Relaxed surfaces of CsBeAlTe3 (C2/c)

Miller indices refer to the conventional cell with roughly a = 11.8 Å, b = 11.8 Å, c = 22.9 Å, beta = 97.4°. A slab's termination, or an adsorbate's site, needn't be the most stable one. Unless it was free, the lattice is the bulk crystal's, which may come from another functional.

A (001) slab (8 Al, 8 Be, 8 Cs and 24 Te atoms), relaxed in r2SCAN+rVV10:
48
Lattice="8.2396 0 0 0.0001 8.2396 0 0 0 36.976" pbc="T T F"
Te 4.12 7.21 8.147
Te 8.239 7.21 8.147
Cs 4.122 3.09 8.767
Cs 8.237 3.09 8.767
Al 2.06 7.21 9.769
Al 6.18 7.21 9.766
Te 2.06 1.114 11.255
Te 6.179 1.108 11.268
Te 2.06 5.066 11.255
Te 6.18 5.072 11.268
Be 0.02 1.009 12.64
Be 4.1 1.009 12.64
Be 0.02 5.171 12.64
Be 4.1 5.171 12.64
Te 4.217 3.09 14.011
Te 8.142 3.09 14.011
Te 4.225 7.21 14.028
Te 8.134 7.21 14.028
Al 2.06 3.09 15.453
Al 2.06 7.21 15.452
Cs 6.18 1.033 16.634
Cs 6.179 5.147 16.632
Te 2.06 1.031 17.085
Te 2.06 5.148 17.084
Te 6.18 3.091 19.892
Te 6.18 7.208 19.891
Cs 2.06 3.093 20.344
Cs 2.06 7.207 20.343
Al 6.18 1.03 21.524
Al 6.18 5.15 21.523
Te 0.105 1.03 22.948
Te 4.015 1.03 22.948
Te 0.098 5.15 22.965
Te 4.022 5.15 22.965
Be 4.14 3.069 24.336
Be 8.22 3.069 24.336
Be 4.14 7.23 24.336
Be 8.22 7.231 24.336
Te 2.06 3.167 25.708
Te 6.18 3.173 25.721
Te 2.06 7.132 25.708
Te 6.18 7.126 25.721
Al 2.06 1.03 27.21
Al 6.18 1.03 27.207
Cs 0.003 5.15 28.209
Cs 4.117 5.149 28.209
Te 0.001 1.03 28.829
Te 4.119 1.03 28.829
